Relaxed structures from a DFT study of the step SiH4(g) → SiH3* + H* (at two bonded surface atoms (bare Si and bare Si)) on otherwise H-covered Si(110)

They can include metastable forms, forms that only their symmetry keeps from distorting, and reference structures, such as a clean host or a free molecule. Many lattices were held, and may come from another functional. Learned potentials proposed many of the starting structures, and made any amorphous part.

A slab (26 H and 61 Si atoms), relaxed in r2SCAN+rVV10 with the first 24 atoms held:
87
Lattice="11.5311 0 0 0 10.8716 0 0 0 22" pbc="T T F"
H 0 0.499 4.75
H 3.844 0.499 4.75
H 7.687 0.499 4.75
H 1.922 3.578 4.75
H 5.766 3.578 4.75
H 9.609 3.578 4.75
H 0 5.934 4.75
H 3.844 5.934 4.75
H 7.687 5.934 4.75
H 1.922 9.014 4.75
H 5.766 9.014 4.75
H 9.609 9.014 4.75
Si 0 1.359 5.967
Si 3.844 1.359 5.967
Si 7.687 1.359 5.967
Si 1.922 2.718 5.967
Si 5.766 2.718 5.967
Si 9.609 2.718 5.967
Si 0 6.795 5.967
Si 3.844 6.795 5.967
Si 7.687 6.795 5.967
Si 1.922 8.154 5.967
Si 5.766 8.154 5.967
Si 9.609 8.154 5.967
Si 0.001 0 7.878
Si 3.844 0.002 7.887
Si 1.924 4.075 7.88
Si 5.764 4.076 7.879
Si 9.609 4.078 7.878
Si 0.001 5.434 7.877
Si 3.843 5.435 7.879
Si 7.687 5.434 7.878
Si 1.923 9.515 7.877
Si 5.764 9.514 7.877
Si 9.61 9.516 7.876
Si 7.686 10.87 7.876
Si 0.001 1.359 9.796
Si 3.844 1.352 9.82
Si 7.684 1.357 9.793
Si 1.924 2.714 9.798
Si 5.763 2.717 9.797
Si 9.607 2.711 9.79
Si 0 6.798 9.79
Si 3.843 6.798 9.795
Si 7.69 6.801 9.791
Si 1.922 8.157 9.794
Si 5.765 8.155 9.793
Si 9.611 8.158 9.792
Si 0.001 0.001 11.717
Si 7.688 0 11.712
Si 1.922 4.081 11.708
Si 5.769 4.093 11.702
Si 9.606 4.07 11.704
Si 3.842 5.444 11.716
Si 7.693 5.44 11.705
Si 11.524 5.426 11.697
Si 1.918 9.509 11.718
Si 5.77 9.507 11.717
Si 9.61 9.513 11.714
Si 3.847 10.859 11.751
Si 0.008 1.374 13.623
Si 7.686 1.374 13.615
Si 1.932 2.715 13.615
Si 5.768 2.726 13.602
Si 9.612 2.71 13.618
Si 3.835 6.809 13.631
Si 7.688 6.795 13.62
Si 11.513 6.779 13.607
Si 1.893 8.124 13.613
Si 5.769 8.137 13.621
Si 9.606 8.139 13.619
Si 3.855 1.37 13.66
H 0.013 0.502 14.838
H 7.688 0.5 14.826
H 1.932 3.583 14.831
H 5.77 3.586 14.826
H 9.607 3.586 14.829
H 3.839 5.931 14.841
H 7.691 5.919 14.83
H 11.514 5.908 14.821
H 1.832 8.989 14.825
H 5.794 9.016 14.831
H 9.618 9.006 14.836
Si 4.011 0.463 15.826
H 3.472 9.967 16.004
H 5.436 0.468 16.247
H 3.261 1.39 16.715

A slab (26 H and 61 Si atoms), relaxed in rev-vdW-DF2 with the first 24 atoms held:
87
Lattice="11.5311 0 0 0 10.8716 0 0 0 22" pbc="T T F"
H 0 0.499 4.75
H 3.844 0.499 4.75
H 7.687 0.499 4.75
H 1.922 3.578 4.75
H 5.766 3.578 4.75
H 9.609 3.578 4.75
H 0 5.934 4.75
H 3.844 5.934 4.75
H 7.687 5.934 4.75
H 1.922 9.014 4.75
H 5.766 9.014 4.75
H 9.609 9.014 4.75
Si 0 1.359 5.967
Si 3.844 1.359 5.967
Si 7.687 1.359 5.967
Si 1.922 2.718 5.967
Si 5.766 2.718 5.967
Si 9.609 2.718 5.967
Si 0 6.795 5.967
Si 3.844 6.795 5.967
Si 7.687 6.795 5.967
Si 1.922 8.154 5.967
Si 5.766 8.154 5.967
Si 9.609 8.154 5.967
Si 0.001 0.003 7.891
Si 3.844 0.005 7.9
Si 7.686 0.001 7.889
Si 1.924 4.072 7.892
Si 5.764 4.073 7.891
Si 9.61 4.075 7.89
Si 0.002 5.437 7.89
Si 3.844 5.438 7.891
Si 7.687 5.437 7.89
Si 1.923 9.513 7.89
Si 5.764 9.511 7.89
Si 9.61 9.514 7.889
Si 3.844 1.349 9.845
Si 0.001 1.356 9.82
Si 7.684 1.354 9.816
Si 1.925 2.716 9.821
Si 5.762 2.718 9.82
Si 9.607 2.713 9.814
Si 0 6.797 9.814
Si 3.843 6.797 9.818
Si 7.691 6.799 9.813
Si 1.922 8.16 9.818
Si 5.766 8.157 9.818
Si 9.612 8.161 9.817
Si 7.688 0.004 11.749
Si 1.922 4.078 11.742
Si 5.77 4.091 11.734
Si 9.606 4.066 11.739
Si 7.694 5.444 11.738
Si 11.524 5.429 11.73
Si 0.001 0.006 11.754
Si 3.841 5.448 11.75
Si 1.917 9.505 11.755
Si 5.771 9.504 11.753
Si 9.61 9.51 11.751
Si 3.847 10.862 11.788
Si 0.009 1.371 13.676
Si 3.855 1.369 13.711
Si 7.685 1.372 13.667
Si 1.933 2.722 13.666
Si 5.767 2.735 13.651
Si 9.612 2.716 13.672
Si 3.835 6.803 13.684
Si 7.688 6.789 13.671
Si 11.512 6.771 13.658
Si 1.891 8.125 13.664
Si 5.769 8.139 13.674
Si 9.606 8.143 13.672
H 0.014 0.48 14.894
H 7.687 0.481 14.882
H 1.934 3.609 14.885
H 5.769 3.613 14.878
H 9.608 3.612 14.884
H 3.838 5.906 14.896
H 7.692 5.893 14.884
H 11.514 5.881 14.875
H 1.827 9.006 14.88
H 5.796 9.033 14.887
H 9.618 9.028 14.893
Si 4.007 0.454 15.886
H 3.453 9.952 16.062
H 5.443 0.451 16.31
H 3.254 1.395 16.778

A slab (26 H and 61 Si atoms), relaxed in PBEsol with the first 24 atoms held:
87
Lattice="11.5311 0 0 0 10.8716 0 0 0 22" pbc="T T F"
H 0 0.499 4.75
H 3.844 0.499 4.75
H 7.687 0.499 4.75
H 1.922 3.578 4.75
H 5.766 3.578 4.75
H 9.609 3.578 4.75
H 0 5.934 4.75
H 3.844 5.934 4.75
H 7.687 5.934 4.75
H 1.922 9.014 4.75
H 5.766 9.014 4.75
H 9.609 9.014 4.75
Si 0 1.359 5.967
Si 3.844 1.359 5.967
Si 7.687 1.359 5.967
Si 1.922 2.718 5.967
Si 5.766 2.718 5.967
Si 9.609 2.718 5.967
Si 0 6.795 5.967
Si 3.844 6.795 5.967
Si 7.687 6.795 5.967
Si 1.922 8.154 5.967
Si 5.766 8.154 5.967
Si 9.609 8.154 5.967
Si 0.001 0 7.878
Si 3.844 0.003 7.887
Si 1.924 4.075 7.88
Si 5.764 4.076 7.879
Si 9.609 4.077 7.878
Si 0.001 5.434 7.878
Si 3.843 5.435 7.879
Si 7.687 5.434 7.878
Si 1.923 9.515 7.878
Si 5.764 9.514 7.877
Si 9.61 9.516 7.877
Si 7.686 10.87 7.877
Si 0 1.359 9.796
Si 3.843 1.351 9.82
Si 7.683 1.357 9.793
Si 1.924 2.714 9.798
Si 5.762 2.716 9.797
Si 9.606 2.711 9.79
Si 0 6.798 9.791
Si 3.842 6.798 9.794
Si 7.69 6.801 9.79
Si 1.922 8.157 9.795
Si 5.765 8.155 9.793
Si 9.611 8.158 9.793
Si 0 0.002 11.717
Si 7.688 0.001 11.714
Si 1.921 4.08 11.71
Si 5.769 4.093 11.7
Si 9.605 4.07 11.705
Si 3.841 5.444 11.714
Si 7.693 5.442 11.705
Si 11.524 5.427 11.699
Si 1.918 9.508 11.72
Si 5.77 9.507 11.716
Si 9.609 9.513 11.715
Si 3.847 10.859 11.751
Si 0.006 1.373 13.623
Si 7.683 1.375 13.617
Si 1.932 2.712 13.616
Si 5.766 2.728 13.601
Si 9.61 2.71 13.619
Si 3.835 6.807 13.629
Si 7.686 6.797 13.622
Si 11.513 6.78 13.61
Si 1.896 8.124 13.615
Si 5.766 8.138 13.623
Si 9.606 8.14 13.62
Si 3.855 1.37 13.659
H 0.008 0.492 14.848
H 7.68 0.495 14.842
H 1.932 3.588 14.845
H 5.769 3.597 14.836
H 9.607 3.596 14.84
H 3.839 5.92 14.849
H 7.69 5.911 14.842
H 11.514 5.9 14.835
H 1.848 8.998 14.842
H 5.781 9.029 14.843
H 9.617 9.016 14.848
Si 4.021 0.451 15.819
H 3.444 9.952 15.992
H 5.465 0.423 16.226
H 3.293 1.397 16.731
